Relaxed surfaces of Sc3AlO6 (R-3)

Miller indices refer to the conventional cell with roughly a = 8.8 Å, c = 10.2 Å. A slab's termination, or an adsorbate's site, needn't be the most stable one. Unless it was free, the lattice is the bulk crystal's, which may come from another functional.

A (21-34) slab (12 Al, 72 O and 36 Sc atoms), relaxed in r2SCAN:
120
Lattice="6.0375 0 0 0.4072 19.28 0 0 0 25.2015" pbc="T T F"
O 4.018 9.508 7.514
O 5.328 11.686 7.62
Sc 4.217 2.71 7.748
O 1.34 18.884 7.675
O 2.33 2.136 7.833
O 5.667 4.212 7.76
O 2.336 6.39 7.856
Sc 3.319 11.536 7.896
O 5.926 15.598 7.886
Sc 0.389 6.026 7.953
Al 5.729 9.951 8.028
O 3.381 13.518 7.962
Al 2.61 0.181 8.128
O 4.376 0.788 8.113
O 0.249 8.114 8.115
Sc 2.435 8.468 8.118
O 3.458 17.682 8.139
O 1.536 10.362 8.223
Sc 5.474 13.675 8.254
Sc 1.446 16.891 8.279
Sc 4.479 16.427 9.228
Sc 5.942 0.298 9.261
O 3.746 3.79 9.434
O 5.113 6.045 9.539
O 1.009 13.171 9.534
O 2.464 15.663 9.612
Sc 3.057 5.785 9.661
Al 2.81 13.817 9.743
O 2.011 0.528 9.833
Sc 2.041 2.634 9.813
Al 5.53 4.2 9.769
O 6.226 17.565 9.751
O 5.998 2.409 9.927
O 3.14 7.942 9.907
O 5.533 9.993 9.852
O 3.213 11.847 9.937
O 1.278 4.751 9.992
O 4.643 14.33 10.048
Sc 5.298 7.994 10.194
Sc 1.208 11.189 10.239
O 4.066 17.273 11.184
O 4.968 0.237 11.268
Sc 4.208 10.738 11.318
O 0.796 7.502 11.426
Sc 6.156 13.934 11.353
Sc 3.306 19.228 11.535
O 5.334 4.279 11.644
O 2.209 9.967 11.583
O 2.284 14.003 11.617
Al 5.854 17.695 11.6
O 2.947 2.179 11.662
Al 2.606 8.099 11.74
O 5.97 11.858 11.724
Sc 2.395 16.144 11.716
O 2.998 6.17 11.791
Sc 5.081 2.182 11.887
O 4.434 8.662 12.008
O 6.336 15.901 11.972
Sc 0.993 5.462 12.082
O 1.622 18.115 12.057
Sc 4.026 4.969 13.119
O 3.804 11.596 13.145
O 0.586 1.769 13.194
O 5.128 13.81 13.23
Sc 5.976 8.249 13.315
O 2.021 4.261 13.41
Al 2.414 2.332 13.461
O 2.072 8.252 13.539
Sc 3.032 13.567 13.486
O 5.494 17.853 13.477
O 2.81 0.464 13.618
O 5.723 6.152 13.557
Al 5.61 12.016 13.601
O 3.142 15.708 13.585
Sc 2.121 10.483 13.667
O 4.223 2.929 13.775
Sc 5.308 15.777 13.848
O 6.089 10.194 13.933
Sc 1.218 18.973 13.883
O 1.36 12.438 14.018
Sc 5.758 2.437 15.007
Sc 4.219 18.522 14.963
O 3.742 5.68 15.209
O 0.784 15.38 15.154
O 5.524 0.438 15.35
O 1.88 2.488 15.295
O 5.059 8.022 15.275
O 2.214 17.864 15.264
Al 5.527 6.231 15.432
Sc 2.978 7.797 15.389
O 3.008 9.903 15.368
Sc 1.962 4.646 15.541
O 5.238 12.146 15.451
Al 2.616 15.894 15.459
O 2.963 14.048 15.59
O 5.944 4.386 15.663
O 4.418 16.54 15.667
O 1.274 6.641 15.767
Sc 5.115 10.133 15.941
Sc 0.948 13.283 15.973
Sc 3.98 12.82 16.923
Sc 5.99 16.036 16.947
O 3.483 0.069 16.979
Sc 2.584 1.963 17.083
O 4.771 2.316 17.087
O 0.644 9.643 17.089
Al 2.409 10.25 17.073
O 1.969 12.029 17.062
Al 5.328 0.48 17.174
Sc 4.63 4.405 17.249
O 2.046 16.193 17.239
O 2.684 4.041 17.346
O 5.538 14.113 17.315
Sc 2.108 18.175 17.305
O 5.39 6.219 17.442
O 2.689 8.295 17.369
Sc 0.802 7.721 17.454
O 4.087 10.827 17.527
O 6.136 18.025 17.581
O 1.002 0.923 17.688

A (21-34) slab (18 Al, 108 O and 54 Sc atoms), relaxed in r2SCAN with the first 60 atoms held:
180
Lattice="6.0375 0 0 0.4072 19.28 0 0 0 30.8634" pbc="T T F"
Sc 4.009 4.999 13.112
O 3.827 11.564 13.121
Sc 5.945 8.211 13.219
O 5.147 13.798 13.215
O 0.59 1.758 13.278
O 2.015 4.235 13.411
Sc 3.067 13.538 13.434
Al 2.408 2.35 13.544
O 2.072 8.292 13.498
Al 5.63 11.99 13.544
O 5.501 17.838 13.525
O 5.759 6.141 13.564
O 3.151 15.687 13.591
O 2.801 0.465 13.677
Sc 2.156 10.441 13.655
O 4.226 2.942 13.811
O 6.114 10.181 13.873
Sc 5.316 15.768 13.87
O 1.396 12.416 13.968
Sc 1.214 18.98 13.977
O 3.623 5.833 15.008
Sc 4.212 18.548 14.999
Sc 5.741 2.48 15.106
O 4.943 8.067 15.103
O 0.794 15.307 15.165
Sc 2.864 7.807 15.321
O 2.218 17.784 15.299
O 1.868 2.561 15.385
Al 5.427 6.259 15.432
O 5.298 12.107 15.412
Al 2.612 15.899 15.432
O 5.556 0.41 15.451
Sc 1.952 4.71 15.542
O 2.948 9.956 15.478
O 3.005 14.014 15.565
O 4.429 16.49 15.698
O 5.91 4.45 15.761
Sc 5.112 10.037 15.757
O 1.192 6.684 15.855
Sc 1.011 13.249 15.864
O 3.42 0.101 16.895
Sc 4.009 12.817 16.887
O 4.739 2.336 16.99
Sc 5.945 16.029 16.994
O 0.59 9.575 17.053
Sc 2.66 2.076 17.209
O 2.015 12.052 17.186
Al 5.223 0.527 17.319
O 5.094 6.376 17.299
Al 2.408 10.167 17.319
O 5.759 13.959 17.339
O 2.072 16.11 17.273
O 2.744 4.225 17.365
Sc 2.156 18.259 17.429
O 2.801 8.282 17.452
Sc 4.909 4.306 17.645
O 4.226 10.759 17.585
O 6.114 17.999 17.648
O 0.989 0.953 17.743
Sc 0.807 7.518 17.752
O 4.021 9.507 7.481
O 5.327 11.693 7.599
O 1.331 18.892 7.713
Sc 4.196 2.699 7.752
O 5.661 4.185 7.761
O 2.337 6.372 7.827
O 2.316 2.123 7.862
Sc 3.321 11.543 7.862
O 3.381 13.527 7.945
O 5.923 15.616 7.9
Sc 0.394 5.987 7.95
Al 5.73 9.952 7.992
O 0.248 8.1 8.097
Sc 2.433 8.456 8.073
Al 2.604 0.184 8.163
O 4.372 0.791 8.152
O 1.537 10.356 8.18
Sc 5.472 13.692 8.24
O 3.456 17.689 8.158
Sc 1.444 16.907 8.302
Sc 5.937 0.308 9.307
Sc 4.482 16.446 9.255
O 3.744 3.778 9.447
O 5.106 6.029 9.524
O 1.013 13.181 9.514
Sc 3.053 5.77 9.639
O 2.467 15.672 9.626
Al 2.812 13.829 9.726
Al 5.527 4.176 9.783
O 5.536 9.992 9.816
O 6.231 17.57 9.789
O 2.015 0.52 9.873
Sc 2.05 2.617 9.86
O 3.133 7.936 9.862
O 3.211 11.846 9.903
O 6.011 2.4 9.975
O 1.273 4.748 9.974
O 4.645 14.331 10.04
Sc 5.297 7.983 10.131
Sc 1.207 11.192 10.2
O 4.069 17.279 11.215
O 4.967 0.241 11.319
Sc 4.207 10.732 11.264
Sc 6.167 13.947 11.336
O 0.787 7.494 11.389
O 2.21 9.969 11.544
O 2.295 13.996 11.602
Al 5.86 17.707 11.647
Sc 3.298 19.242 11.591
O 2.945 2.171 11.713
O 5.338 4.278 11.65
Al 2.596 8.096 11.683
O 5.967 11.86 11.683
Sc 2.396 16.162 11.731
O 2.984 6.178 11.765
O 4.421 8.657 11.947
Sc 5.094 2.181 11.962
O 6.339 15.899 11.99
Sc 0.994 5.431 12.083
O 1.625 18.117 12.111
Sc 3.822 7.086 18.781
O 3.598 13.68 18.753
O 0.395 3.86 18.916
Sc 5.76 10.336 18.901
O 4.921 15.899 18.874
O 1.832 6.34 19.098
Sc 2.827 15.635 19.132
O 4.886 0.657 19.18
Al 2.22 4.421 19.18
O 5.516 8.239 19.213
O 1.87 10.346 19.151
Al 5.4 14.09 19.217
O 2.606 2.548 19.32
Sc 1.925 12.556 19.273
O 2.928 17.802 19.261
O 4.029 5.023 19.474
O 5.886 12.277 19.544
Sc 5.094 17.85 19.528
Sc 0.608 1.785 19.599
O 1.154 14.518 19.648
Sc 3.609 1.325 20.663
Sc 5.557 4.534 20.733
O 0.578 17.467 20.824
O 3.543 7.769 20.89
O 4.843 10.117 20.889
O 1.605 0.671 20.96
O 5.318 2.525 21.048
O 1.683 4.581 21.002
Sc 2.766 9.9 21.003
O 2.801 11.998 20.99
Al 5.327 8.341 21.08
O 5.03 14.227 21.074
Al 2.411 17.968 21.137
Sc 1.763 6.747 21.225
O 2.756 16.125 21.237
O 5.748 6.488 21.34
O 4.21 18.616 21.349
O 1.071 8.739 21.417
Sc 4.916 12.209 21.557
Sc 0.741 15.351 21.609
Sc 3.779 14.89 22.561
Sc 5.789 18.105 22.623
O 3.279 2.161 22.683
O 0.444 11.726 22.712
Al 2.212 12.333 22.701
O 1.767 14.108 22.706
Sc 2.383 4.061 22.791
O 4.568 4.418 22.766
Al 5.123 2.565 22.871
Sc 4.422 6.53 22.913
O 1.842 18.27 22.918
Sc 1.495 0.974 23.001
O 2.479 6.145 23.036
O 2.5 10.394 23.001
O 5.337 16.181 22.964
O 5.193 8.332 23.103
Sc 0.62 9.818 23.111
O 3.892 12.906 23.151
O 5.526 0.824 23.264
O 0.795 3.01 23.383
